Relaxed point defects in B4C (Cm)

Each is one defect in a periodic cell, named by the atoms that it adds and removes. Nearby atoms may have rearranged, and its site needn't be the most stable one. Unless it was free, the lattice is the bulk crystal's, which may come from another functional.

One interstitial Ga atom (B96C24Ga, charge +3), loosely relaxed in r2SCAN:
121
Lattice="-4.8624 0 8.8413 -8.7532 -5.5942 -0.0008 8.7532 -5.5942 0.0008" pbc="T T T"
B 0.867 -9.758 0.517
B -3.506 -6.972 0.513
B 0.87 -7.049 0.517
B 5.197 -6.939 0.509
B -3.556 -4.274 0.508
B 0.915 -4.184 0.505
B 5.25 -4.239 0.512
B 0.916 -1.435 0.506
B -1.994 -9.302 1.327
B -1.994 -7.507 1.326
B -6.344 -6.493 1.335
B 2.377 -6.52 1.341
B -6.377 -4.695 1.339
B 2.411 -4.722 1.335
B -2.089 -3.75 1.283
B -2.09 -1.876 1.282
B -0.573 -10.275 1.431
B -4.939 -7.494 1.429
B 3.791 -7.495 1.435
B -0.573 -6.53 1.431
B -0.55 -4.741 1.419
B -4.963 -3.714 1.437
B 3.815 -3.717 1.43
B -0.551 -0.872 1.425
B 0.943 -9.763 2.273
B -7.731 -6.993 2.298
B -3.423 -6.983 2.259
B 0.944 -7.041 2.272
B 5.297 -6.966 2.285
B -3.457 -4.245 2.284
B 1.019 -4.22 2.298
B 5.332 -4.229 2.258
Ga -0.597 -2.809 2.333
B -2.541 -8.403 2.775
B -6.919 -5.574 2.799
B 1.834 -5.638 2.798
B -2.618 -2.808 2.843
B -4.322 -8.404 2.895
B -8.724 -5.577 2.916
B 0.029 -5.635 2.915
B -4.384 -2.808 2.923
C 1.071 -8.402 3.097
C -3.303 -5.615 3.088
C 5.451 -5.597 3.091
C 1.147 -2.809 3.158
B -0.269 -8.402 3.586
B -4.642 -5.609 3.572
B 4.111 -5.601 3.572
C -1.612 -8.402 4.076
C -5.978 -5.591 4.082
C 2.774 -5.618 4.081
C -1.511 -2.804 4.16
B -6.664 -8.402 4.374
C -5.001 -8.4 4.402
C -9.47 -5.586 4.385
B -2.45 -5.616 4.414
C -0.715 -5.623 4.385
B 6.302 -5.595 4.418
B -6.815 -2.81 4.418
C -5.089 -2.809 4.404
B 0.128 -2.812 4.42
B -1.57 -9.755 4.94
B -1.566 -7.049 4.938
B 2.815 -6.973 4.948
B -5.911 -6.943 4.936
B 2.844 -4.267 4.934
B -5.937 -4.239 4.95
B -1.605 -4.183 4.951
B -1.601 -1.431 4.953
B -8.845 -6.494 5.712
B -0.093 -4.718 5.708
B -4.424 -9.312 5.764
B -7.39 -7.511 5.793
B -4.424 -7.496 5.764
B 1.37 -7.494 5.846
B -0.048 -6.517 5.755
B -8.801 -4.695 5.753
B -7.383 -3.715 5.849
B -4.434 -3.71 5.774
B 1.364 -3.695 5.793
B -4.433 -1.909 5.769
B -3.006 -10.288 5.86
B -3.005 -6.515 5.859
B -3.024 -4.706 5.857
B -3.024 -0.908 5.862
B -1.482 -9.775 6.689
B -5.87 -6.97 6.691
B -1.481 -7.028 6.687
B 2.882 -6.98 6.694
B -5.871 -4.228 6.696
B -1.504 -4.187 6.692
B 2.882 -4.243 6.688
B -1.502 -1.428 6.693
B -5.015 -8.403 7.21
B -9.36 -5.611 7.2
B -0.606 -5.595 7.199
B -4.994 -2.806 7.218
B -6.812 -8.404 7.309
B -11.155 -5.602 7.321
B -2.402 -5.608 7.32
B -6.795 -2.807 7.314
C -1.369 -8.402 7.514
C -5.742 -5.606 7.515
C 3.012 -5.605 7.516
C -1.352 -2.809 7.499
B -2.722 -8.402 7.97
B -7.086 -5.604 7.99
B 1.668 -5.608 7.991
B -2.696 -2.808 7.971
C -4.06 -8.402 8.493
C -8.427 -5.614 8.49
C 0.326 -5.597 8.491
C -4.03 -2.808 8.509
C -7.518 -8.401 8.797
B -0.505 -8.404 8.83
C -11.874 -5.598 8.81
B -4.854 -5.611 8.821
C -3.117 -5.613 8.81
C -7.541 -2.809 8.79
B -0.495 -2.809 8.832
B -4.856 -0.009 8.823

One interstitial Ga atom (B96C24Ga, charge +1), loosely relaxed in r2SCAN:
121
Lattice="-4.8624 0 8.8413 -8.7532 -5.5942 -0.0008 8.7532 -5.5942 0.0008" pbc="T T T"
B -0.013 -11.183 0.016
B -4.37 -8.37 0.02
B 0.918 -7.04 0.43
B 0.847 -9.745 0.549
B 5.256 -6.96 0.522
B -3.496 -6.943 0.544
B -3.505 -4.237 0.528
B 0.862 -4.151 0.479
B 5.243 -4.232 0.526
B 0.851 -1.431 0.539
B -1.988 -7.516 1.346
B -0.544 -6.55 1.281
B 2.419 -6.506 1.252
B 2.388 -4.676 1.294
B -2.004 -3.699 1.344
B -0.591 -10.279 1.45
B -2.009 -9.308 1.363
B -4.949 -7.461 1.446
B 3.82 -7.486 1.402
B -6.385 -6.48 1.362
B -6.406 -4.673 1.37
B -0.583 -4.698 1.365
B -4.959 -3.706 1.429
B 3.801 -3.685 1.429
B -2 -1.898 1.35
B -0.589 -0.902 1.448
B 1.021 -7.077 2.142
B 0.933 -4.167 2.22
B 0.883 -9.724 2.32
B -3.424 -6.963 2.29
B 5.303 -6.967 2.27
B -3.437 -4.22 2.278
B 5.297 -4.222 2.278
B 0.927 -1.408 2.287
B -0.008 -5.733 2.672
B 1.858 -5.634 2.657
B -2.57 -8.414 2.819
B -6.955 -5.571 2.805
B -2.583 -2.786 2.798
B -4.363 -8.377 2.9
B -8.754 -5.576 2.929
B -4.374 -2.79 2.888
C 0.934 -8.33 3.1
C -3.28 -5.588 3.112
C 5.413 -5.601 3.118
C 1.041 -2.816 3.12
B -4.625 -5.573 3.58
B 4.069 -5.57 3.569
B -0.327 -2.696 3.565
B -0.451 -7.896 3.658
C -0.694 -6.335 4.021
C -1.719 -8.524 4.147
C -5.977 -5.573 4.071
C 2.723 -5.597 4.092
C -1.65 -2.739 4.09
C -5.075 -8.361 4.395
B 1.868 -8.378 4.39
B -6.799 -8.333 4.434
C -9.473 -5.594 4.416
B -2.281 -5.617 4.356
Ga 0.777 -5.038 4.447
C -5.105 -2.786 4.369
B -2.467 -0.019 4.447
B -1.586 -9.813 4.949
B 2.818 -6.99 4.948
B -5.925 -6.91 4.948
B -5.956 -4.21 4.917
B -1.713 -7.208 4.972
B 2.865 -4.169 4.975
B -1.523 -4.04 5.018
B -1.577 -1.414 4.97
B -4.431 -3.691 5.718
B -4.405 -9.277 5.783
B -4.418 -7.463 5.767
B -8.818 -6.483 5.786
B -0.048 -6.524 5.752
B -8.819 -4.694 5.77
B -2.96 -4.653 5.794
B -7.398 -3.705 5.843
B -4.429 -1.897 5.765
B -3.01 -10.294 5.877
B 1.375 -7.499 5.879
B -7.369 -7.431 5.867
B -3 -6.466 5.861
B -3.019 -0.908 5.884
B -0.115 -4.424 5.992
B 1.41 -3.589 5.982
B -5.84 -9.789 6.726
B -1.493 -9.765 6.701
B -1.483 -7.001 6.697
B 2.89 -6.963 6.697
B -5.85 -6.938 6.695
B -5.864 -4.205 6.66
B -1.501 -1.403 6.722
B -1.556 -4.093 6.765
B -4.962 -8.37 7.215
B -9.373 -5.584 7.231
B -0.609 -5.55 7.216
B -4.991 -2.795 7.195
B -2.392 -5.568 7.309
B -6.78 -2.805 7.325
B -6.74 -8.341 7.379
B -11.176 -5.583 7.353
C -1.333 -8.377 7.516
C -5.733 -5.566 7.48
C 3.013 -5.582 7.524
C -1.384 -2.734 7.593
B -2.672 -8.437 7.977
B -7.074 -5.57 7.977
B 1.675 -5.598 8.021
B -2.721 -2.738 8.046
C -4.011 -8.417 8.475
C -8.404 -5.593 8.509
C 0.331 -5.6 8.507
C -4.072 -2.784 8.499
C -7.505 -8.384 8.837
C -11.902 -5.587 8.839
B -4.85 -5.589 8.77
C -3.119 -5.578 8.761
B -9.226 -2.803 8.832
C -7.501 -2.799 8.818

One interstitial Ga atom (B96C24Ga, charge -1), loosely relaxed in r2SCAN:
121
Lattice="-4.8624 0 8.8413 -8.7532 -5.5942 -0.0008 8.7532 -5.5942 0.0008" pbc="T T T"
B -8.743 -5.591 0.01
B 0.962 -7.056 0.43
B 0.893 -9.759 0.528
B -3.474 -6.959 0.503
B 5.278 -6.937 0.491
B -3.498 -4.214 0.499
B 5.274 -4.233 0.491
B 0.903 -4.146 0.527
B 0.89 -1.434 0.544
B -1.972 -9.309 1.336
B -1.953 -7.526 1.325
B -0.465 -6.579 1.341
B 2.468 -6.488 1.25
B -6.363 -4.7 1.346
B 2.439 -4.683 1.296
B -1.997 -3.666 1.336
B -1.972 -1.877 1.336
B -0.547 -10.281 1.437
B -4.93 -7.489 1.412
B 3.846 -7.464 1.381
B -6.351 -6.502 1.363
B -0.512 -4.72 1.402
B -4.964 -3.671 1.395
B 3.839 -3.695 1.4
B -0.55 -0.899 1.442
B 1.125 -7.133 2.139
B -3.425 -7.003 2.225
B 5.324 -6.942 2.248
B -3.495 -4.169 2.225
B -7.795 -4.175 2.292
B 1.027 -4.196 2.277
B 5.334 -4.213 2.251
B 0.951 -1.43 2.299
B 1.972 -5.617 2.712
B -2.523 -8.408 2.79
B 0.306 -5.808 2.829
B -6.888 -5.595 2.806
B -2.571 -2.743 2.782
B -4.341 -8.386 2.882
B -8.712 -5.583 2.914
C -3.398 -5.601 2.923
B -4.374 -2.769 2.888
C 1.056 -8.414 3.065
C 5.464 -5.582 3.084
C 1.032 -2.827 3.126
Ga -1.477 -5.164 3.286
B 4.144 -5.578 3.604
B -0.262 -7.962 3.694
B -0.288 -2.843 3.738
B -4.51 -5.494 3.843
C -1.653 -8.449 4.106
C -0.282 -6.492 4.143
C -5.953 -5.561 4.109
C 2.801 -5.589 4.082
C -1.678 -2.686 4.103
B -2.444 -11.167 4.43
B -6.805 -8.377 4.424
C -5.079 -8.378 4.385
B 1.917 -8.373 4.404
C -9.454 -5.564 4.402
C -5.095 -2.769 4.404
B -2.911 -5.538 4.567
B -1.586 -9.748 4.932
B -1.695 -7.028 4.855
B 2.798 -4.223 4.941
B 2.815 -6.951 4.953
B -5.934 -6.924 4.951
B -5.968 -4.204 4.963
B -1.651 -4.044 5.008
B -1.575 -1.368 4.959
B 0.042 -6.401 5.707
B -4.444 -9.292 5.754
B -4.442 -7.507 5.784
B -8.809 -6.466 5.768
B -8.817 -4.667 5.758
B -0.114 -4.556 5.795
B -4.477 -3.641 5.824
B -4.432 -1.873 5.785
B -3.014 -10.266 5.86
B -7.374 -7.453 5.855
B 1.39 -7.447 5.914
B -3.027 -6.531 5.925
B -3.104 -4.585 5.934
B -7.401 -3.666 5.862
B 1.351 -3.661 5.874
B -3.011 -0.881 5.879
B -1.471 -6.986 6.628
B -1.491 -9.742 6.686
B -10.244 -6.98 6.702
B -5.861 -6.959 6.696
B 2.899 -6.947 6.709
B -5.885 -4.19 6.707
B 2.878 -4.215 6.689
B -1.504 -4.117 6.72
B -4.995 -8.4 7.208
B -9.371 -5.566 7.211
B -0.616 -5.553 7.151
B -5.003 -2.768 7.241
B -6.774 -8.38 7.324
B -11.163 -5.573 7.339
B -2.427 -5.541 7.302
B -6.772 -2.777 7.337
C -1.309 -8.351 7.488
C -5.722 -5.581 7.517
C 3.037 -5.576 7.529
C -1.359 -2.737 7.541
B -2.664 -8.398 7.898
B 1.67 -5.602 7.919
B -7.071 -5.585 7.966
B -2.698 -2.792 7.997
C -3.993 -8.427 8.448
C -8.403 -5.581 8.492
C 0.343 -5.587 8.457
C -4.036 -2.791 8.517
B -9.217 -8.381 8.824
C -7.488 -8.396 8.799
B -0.464 -8.371 8.806
C -11.873 -5.598 8.827
B -4.827 -5.614 8.806
C -3.1 -5.572 8.774
C -7.486 -2.775 8.81

One interstitial Ga atom (B96C24Ga, charge -3), loosely relaxed in r2SCAN:
121
Lattice="-4.8624 0 8.8413 -8.7532 -5.5942 -0.0008 8.7532 -5.5942 0.0008" pbc="T T T"
C -2.634 -8.424 0.003
B -0.036 -5.591 0.01
B 4.353 -2.84 0.041
B 0.859 -9.76 0.525
B -3.519 -7.064 0.545
B 0.754 -7.053 0.537
B 0.848 -4.156 0.528
B 5.262 -4.212 0.53
B 0.885 -1.445 0.527
B 5.176 -6.772 0.591
B -3.399 -4.544 0.61
B 3.289 -8.001 0.971
B 2.305 -6.461 1.343
B -6.356 -4.807 1.325
B -1.843 -1.978 1.301
B -0.559 -10.308 1.444
B -1.986 -9.312 1.357
B -2.009 -7.513 1.367
B -6.369 -6.562 1.363
B 2.33 -4.666 1.362
B -4.883 -3.961 1.358
B -2.005 -3.908 1.387
B -4.946 -7.536 1.478
B -0.605 -6.496 1.454
B -0.566 -4.719 1.481
B 3.805 -3.74 1.481
B -0.516 -0.923 1.491
B 3.953 -6.885 1.876
B -3.443 -7.012 2.303
B 0.916 -7.011 2.275
B -3.449 -4.291 2.302
B 5.357 -4.257 2.301
B -7.779 -4.199 2.26
B 0.917 -4.161 2.286
B 0.966 -1.44 2.29
B -3.176 -1.312 2.309
B -2.488 -2.848 2.71
B -2.551 -8.415 2.814
B -6.918 -5.621 2.8
B 1.774 -5.559 2.833
B -4.365 -2.785 2.826
B -4.345 -8.425 2.944
B -8.694 -5.6 2.922
B 0.026 -5.596 2.934
C 1.092 -8.409 3.077
B 4.107 -5.776 3.115
C 5.597 -5.585 3.144
C 1.097 -2.799 3.122
C -3.308 -5.651 3.151
B -0.258 -2.812 3.547
B -0.248 -8.402 3.565
B -4.65 -5.596 3.594
C 2.856 -5.555 3.993
C -1.579 -8.394 4.093
C -5.99 -5.597 4.099
C -1.588 -2.808 4.061
C -5.053 -2.803 4.341
B -6.786 -8.402 4.448
C -5.061 -8.395 4.427
B 1.973 -8.374 4.391
B -11.149 -5.586 4.441
C -9.411 -5.599 4.415
B -2.425 -5.594 4.434
C -0.7 -5.582 4.405
B 2.883 -6.906 4.847
B -1.543 -7.014 4.939
B 2.865 -4.256 4.937
B -5.93 -4.229 4.947
B -1.548 -4.153 4.94
B -1.526 -1.444 4.931
B -1.521 -9.772 4.955
B -5.929 -6.955 4.982
B -4.416 -3.702 5.745
B -4.373 -1.899 5.677
B -3.009 -10.313 5.838
B -4.414 -9.295 5.789
B -4.421 -7.479 5.803
B 1.438 -7.421 5.768
B -8.782 -6.511 5.776
B -0.037 -6.47 5.769
B -8.788 -4.704 5.798
B -2.997 -4.681 5.84
B -0.04 -4.682 5.778
B -2.973 -0.925 5.815
B -7.364 -7.492 5.876
B -3.008 -6.476 5.85
B -7.358 -3.661 5.853
B 1.401 -3.713 5.866
B 3.005 -6.887 6.576
B -1.544 -9.793 6.667
B -1.52 -7.005 6.656
B -5.883 -6.94 6.745
B -5.855 -4.184 6.705
B -1.489 -4.174 6.695
B 2.898 -4.229 6.722
B -1.481 -1.444 6.683
B -4.94 -2.758 7.144
B -4.95 -8.389 7.24
B -9.37 -5.644 7.223
B -0.6 -5.576 7.231
B -6.688 -2.648 7.224
B -6.77 -8.401 7.344
C -1.565 -8.395 7.324
B -11.168 -5.617 7.306
B -2.415 -5.597 7.316
C 2.993 -5.594 7.507
C -1.361 -2.81 7.538
C -5.827 -5.54 7.572
B -2.703 -2.803 8.007
B 1.678 -6.048 8.134
B -7.132 -5.377 8.268
Ga -8.773 -2.992 8.369
C -4.045 -8.39 8.543
B -2.536 -8.283 8.472
C -8.476 -5.822 8.509
C 0.312 -5.486 8.527
C -4.049 -2.796 8.488
C -7.152 -1.942 8.617
C -11.883 -5.626 8.809
C -3.166 -5.595 8.818
B -4.869 -0.017 8.824

One interstitial Ga atom (B96C24Ga, charge -2, atomic moments summing to 0.7 μB), loosely relaxed in r2SCAN:
121
Lattice="-4.8624 0 8.8413 -8.7532 -5.5942 -0.0008 8.7532 -5.5942 0.0008" pbc="T T T"
C -7.024 -5.608 0.006
B -0.001 -0.008 0.026
B 0.959 -7.066 0.426
B 0.882 -9.77 0.541
B -3.484 -6.954 0.506
B 5.264 -6.932 0.484
B -3.492 -4.206 0.499
B 0.906 -4.158 0.514
B 5.267 -4.23 0.488
B 0.869 -1.452 0.571
B 2.462 -6.496 1.237
B -1.98 -9.31 1.335
B -1.958 -7.524 1.322
B -0.47 -6.574 1.33
B 2.434 -4.686 1.295
B -1.989 -3.659 1.332
B -1.984 -1.878 1.342
B -0.559 -10.287 1.447
B -4.941 -7.493 1.42
B 3.835 -7.463 1.369
B -6.381 -6.529 1.395
B -6.378 -4.717 1.363
B -0.498 -4.729 1.371
B -4.971 -3.676 1.394
B 3.834 -3.7 1.398
B -0.57 -0.907 1.458
B 1.12 -7.133 2.135
B -3.432 -6.998 2.227
B 5.306 -6.94 2.244
B -3.494 -4.159 2.225
B 5.327 -4.213 2.249
B -7.811 -4.185 2.307
B 1.032 -4.208 2.262
B 0.89 -1.487 2.352
B 1.953 -5.633 2.703
B -2.529 -8.406 2.789
B 0.282 -5.807 2.798
B -6.913 -5.617 2.825
B -2.58 -2.723 2.808
B -4.348 -8.388 2.882
B -8.731 -5.599 2.928
C -3.398 -5.592 2.921
B -4.383 -2.765 2.878
C 1.041 -8.413 3.069
C 5.45 -5.577 3.088
C 0.939 -2.899 3.176
Ga -1.499 -5.093 3.271
B 4.127 -5.577 3.6
B -0.274 -7.941 3.697
B -4.507 -5.521 3.864
B -0.397 -3.263 3.912
C -1.661 -8.446 4.105
C -0.318 -6.459 4.126
C -5.958 -5.568 4.11
C 2.786 -5.591 4.081
C -1.742 -2.641 4.143
B -2.461 -11.154 4.442
C -5.087 -8.377 4.387
B 1.91 -8.374 4.404
C -9.469 -5.563 4.413
C -5.1 -2.77 4.4
B 1.921 -2.795 4.416
B -2.927 -5.56 4.552
B -1.702 -7.022 4.844
B -1.597 -9.742 4.938
B 2.81 -6.952 4.949
B -5.943 -6.933 4.949
B 2.791 -4.219 4.944
B -5.973 -4.209 4.96
B -1.689 -3.975 5.019
B -1.595 -1.353 4.961
B 0.034 -6.38 5.683
B -4.453 -9.288 5.764
B -4.444 -7.51 5.793
B -8.821 -6.463 5.77
B -8.829 -4.663 5.764
B -0.106 -4.493 5.769
B -4.478 -3.643 5.822
B -4.439 -1.87 5.788
B -3.025 -10.255 5.872
B -7.378 -7.446 5.856
B 1.38 -7.437 5.907
B -3.032 -6.532 5.917
B -3.099 -4.591 5.931
B -7.41 -3.663 5.862
B 1.362 -3.642 5.892
B -3.022 -0.865 5.89
B -1.469 -6.972 6.619
B -1.502 -9.734 6.693
B -10.254 -6.971 6.705
B -5.867 -6.958 6.694
B 2.891 -6.947 6.707
B -5.892 -4.189 6.703
B 2.877 -4.214 6.699
B -1.526 -4.103 6.72
B -0.614 -5.535 7.124
B -5 -8.401 7.215
B -9.379 -5.561 7.215
B -5.013 -2.769 7.239
B -6.774 -8.373 7.332
B -2.415 -5.549 7.294
B -6.784 -2.773 7.332
B -11.174 -5.571 7.354
C -1.313 -8.335 7.482
C -5.723 -5.58 7.511
C 3.034 -5.581 7.534
C -1.37 -2.73 7.553
B -2.669 -8.406 7.889
B 1.661 -5.602 7.905
B -7.069 -5.583 7.973
B -2.71 -2.78 8.003
C 0.333 -5.579 8.443
C -3.993 -8.443 8.451
C -8.405 -5.577 8.492
C -4.048 -2.792 8.513
B -9.225 -8.377 8.83
C -7.497 -8.393 8.802
B -0.474 -8.366 8.804
B -4.809 -5.614 8.791
C -3.079 -5.593 8.761
C -7.501 -2.763 8.803

One interstitial Ga atom (B96C24Ga, atomic moments summing to 0.6 μB), loosely relaxed in r2SCAN:
121
Lattice="-4.8624 0 8.8413 -8.7532 -5.5942 -0.0008 8.7532 -5.5942 0.0008" pbc="T T T"
B -0.014 -11.181 0.016
B -4.37 -8.37 0.016
B 0.921 -7.036 0.43
B 0.854 -9.745 0.543
B 5.254 -6.956 0.522
B -3.494 -6.943 0.544
B -3.504 -4.233 0.529
B 5.246 -4.228 0.525
B 0.864 -4.148 0.484
B 0.856 -1.431 0.537
B -1.985 -7.511 1.344
B -0.543 -6.548 1.283
B 2.42 -6.502 1.253
B 2.388 -4.67 1.298
B -2.002 -3.695 1.345
B -1.998 -1.895 1.349
B -0.585 -10.276 1.448
B -2.004 -9.303 1.362
B -4.945 -7.461 1.444
B 3.819 -7.484 1.404
B -6.382 -6.484 1.361
B -6.401 -4.676 1.364
B -0.578 -4.695 1.368
B -4.957 -3.704 1.429
B 3.805 -3.683 1.43
B -0.584 -0.9 1.446
B 1.03 -7.077 2.141
B 0.931 -4.168 2.23
B 0.896 -9.729 2.312
B -3.42 -6.959 2.291
B 5.305 -6.965 2.269
B -3.436 -4.217 2.277
B 5.304 -4.216 2.277
B 0.928 -1.41 2.288
B -0.01 -5.736 2.675
B 1.866 -5.632 2.658
B -2.561 -8.412 2.822
B -6.945 -5.573 2.802
B -2.581 -2.781 2.798
B -4.357 -8.373 2.9
B -8.747 -5.577 2.925
B -4.373 -2.79 2.89
C 0.951 -8.343 3.088
C -3.273 -5.582 3.109
C 5.424 -5.597 3.113
C 1.031 -2.811 3.125
B -4.606 -5.572 3.612
B 4.082 -5.569 3.567
B -0.333 -2.748 3.605
B -0.425 -7.909 3.658
C -0.677 -6.39 3.996
C -1.708 -8.523 4.148
C -5.97 -5.571 4.073
C 2.739 -5.596 4.09
C -1.667 -2.74 4.097
C -5.072 -8.362 4.395
B 1.871 -8.38 4.388
B -6.801 -8.336 4.434
C -9.471 -5.594 4.415
B -2.257 -5.595 4.35
C -5.104 -2.785 4.377
B -2.463 -0.018 4.447
Ga 0.769 -5.116 4.464
B -1.586 -9.809 4.948
B 2.818 -6.989 4.948
B -5.934 -6.911 4.949
B -5.955 -4.208 4.923
B -1.743 -7.196 4.983
B 2.865 -4.166 4.97
B -1.564 -4.075 5.002
B -1.578 -1.416 4.967
B -4.441 -3.687 5.747
B -4.407 -9.271 5.776
B -4.416 -7.455 5.763
B -8.818 -6.485 5.785
B -3.016 -6.452 5.841
B -0.067 -6.55 5.756
B -8.821 -4.695 5.769
B -2.998 -4.641 5.848
B -7.4 -3.705 5.843
B -4.434 -1.895 5.771
B -3.011 -10.291 5.876
B 1.368 -7.501 5.881
B -7.368 -7.43 5.874
B -3.019 -0.906 5.884
B -0.11 -4.424 5.977
B 1.387 -3.585 5.987
B -5.846 -9.782 6.719
B -1.494 -9.765 6.701
B -1.478 -7.001 6.685
B 2.881 -6.958 6.699
B -5.844 -6.932 6.692
B -5.874 -4.199 6.667
B -1.569 -4.095 6.748
B -1.501 -1.405 6.719
B -4.964 -8.363 7.212
B -9.374 -5.585 7.229
B -0.625 -5.551 7.216
B -5.003 -2.787 7.205
B -2.407 -5.55 7.309
B -6.785 -2.8 7.327
B -6.736 -8.33 7.375
B -11.174 -5.585 7.35
C -1.331 -8.378 7.515
C -5.732 -5.562 7.484
C 3.006 -5.575 7.526
C -1.379 -2.735 7.585
B -2.672 -8.423 7.966
B -7.073 -5.575 7.981
B 1.662 -5.588 8.01
B -2.723 -2.777 8.015
C -4.008 -8.413 8.471
C -8.404 -5.591 8.508
C 0.323 -5.596 8.509
C -4.068 -2.781 8.497
C -7.502 -8.379 8.834
C -11.899 -5.589 8.835
B -4.847 -5.585 8.774
C -3.12 -5.573 8.761
B -9.229 -2.801 8.833
C -7.504 -2.794 8.818

One interstitial Ga atom (B96C24Ga, charge +2, atomic moments summing to 0.6 μB), loosely relaxed in r2SCAN:
121
Lattice="-4.8624 0 8.8413 -8.7532 -5.5942 -0.0008 8.7532 -5.5942 0.0008" pbc="T T T"
B 0.874 -9.759 0.519
B -3.501 -6.974 0.512
B 0.876 -7.046 0.521
B 5.187 -6.934 0.495
B -3.565 -4.277 0.492
B 0.915 -4.18 0.514
B 5.254 -4.239 0.514
B 0.92 -1.438 0.514
B -1.992 -9.302 1.336
B -1.992 -7.507 1.332
B -6.344 -6.5 1.345
B 2.375 -6.508 1.342
B -6.379 -4.703 1.339
B 2.408 -4.711 1.347
B -2.11 -3.747 1.277
B -2.11 -1.876 1.278
B -0.569 -10.275 1.43
B -4.935 -7.496 1.429
B 3.775 -7.492 1.416
B -0.57 -6.529 1.434
B -0.553 -4.745 1.423
B -4.978 -3.716 1.417
B 3.819 -3.714 1.433
B -0.55 -0.871 1.429
B 0.946 -9.766 2.274
B -7.734 -6.999 2.311
B -3.424 -6.982 2.262
B 0.948 -7.037 2.275
B 5.271 -6.963 2.27
B -3.481 -4.248 2.268
B 1.015 -4.208 2.315
B 5.331 -4.228 2.263
Ga -0.612 -2.811 2.305
B -2.542 -8.401 2.781
B -6.916 -5.578 2.805
B 1.837 -5.629 2.806
B -2.67 -2.807 2.823
B -4.327 -8.402 2.904
B -8.722 -5.578 2.915
B 0.031 -5.632 2.919
B -4.415 -2.809 2.898
C 1.073 -8.402 3.097
C -3.308 -5.61 3.088
C 5.444 -5.601 3.09
C 1.105 -2.801 3.196
B -0.267 -8.4 3.588
B -4.642 -5.621 3.591
B 4.11 -5.588 3.592
C -1.608 -8.401 4.078
C -5.979 -5.596 4.093
C 2.773 -5.614 4.094
C -1.635 -2.807 4.092
B -0.056 -2.793 4.347
B -6.68 -8.404 4.417
C -5.014 -8.401 4.404
C -9.456 -5.593 4.384
B -2.443 -5.609 4.414
C -0.704 -5.614 4.387
B -6.816 -2.809 4.422
C -5.095 -2.807 4.397
B -2.441 -0.009 4.411
B -1.558 -9.762 4.937
B -1.556 -7.042 4.938
B -5.935 -4.24 4.949
B -1.597 -4.167 4.94
B -1.596 -1.451 4.939
B 2.815 -6.971 4.952
B -5.914 -6.949 4.961
B 2.839 -4.263 4.963
B -8.813 -6.54 5.714
B -0.058 -4.677 5.717
B -4.397 -9.303 5.778
B -7.352 -7.505 5.834
B -4.395 -7.507 5.775
B 1.369 -7.49 5.848
B -0.048 -6.503 5.757
B -8.8 -4.711 5.75
B -7.384 -3.72 5.848
B -4.431 -3.711 5.769
B 1.398 -3.71 5.84
B -4.431 -1.91 5.767
B -2.995 -10.289 5.857
B -2.995 -6.517 5.861
B -3.017 -4.704 5.853
B -3.016 -0.913 5.855
B -5.834 -6.975 6.701
B -1.476 -7.024 6.681
B 2.886 -6.981 6.697
B -10.228 -4.188 6.679
B -5.867 -4.23 6.695
B -1.501 -4.179 6.685
B 2.922 -4.236 6.702
B -1.502 -1.439 6.686
B -4.98 -8.402 7.219
B -9.356 -5.624 7.188
B -0.604 -5.59 7.19
B -4.993 -2.808 7.216
B -6.791 -8.405 7.316
B -11.149 -5.609 7.318
B -2.394 -5.603 7.32
B -6.797 -2.809 7.31
C -1.361 -8.405 7.491
C -5.725 -5.6 7.523
C 3.03 -5.611 7.524
C -1.354 -2.809 7.509
B -2.724 -8.401 7.917
B -7.077 -5.622 7.969
B 1.676 -5.59 7.968
B -2.696 -2.81 7.978
C -4.034 -8.402 8.511
C -8.419 -5.621 8.479
C 0.335 -5.59 8.481
C -4.032 -2.808 8.51
C -7.506 -8.404 8.804
B -0.518 -8.403 8.814
C -11.867 -5.602 8.814
B -4.85 -5.605 8.828
C -3.115 -5.606 8.816
C -7.549 -2.807 8.781
B -0.488 -2.81 8.833
B -4.85 -0.016 8.829
